Relaxed crystal structures

Ti3Mn3GeAs2 (P-62m), relaxed in r2SCAN:
{"group": "P-62m", "cell": {"a": 6.539, "c": 3.663}, "sites": [["Ti", "3f", 0.4168, 0, 0], ["Mn", "3g", 0.7491, 0, 0.5], ["Ge", "1a", 0, 0, 0], ["As", "2d", "1/3", "2/3", 0.5]]}
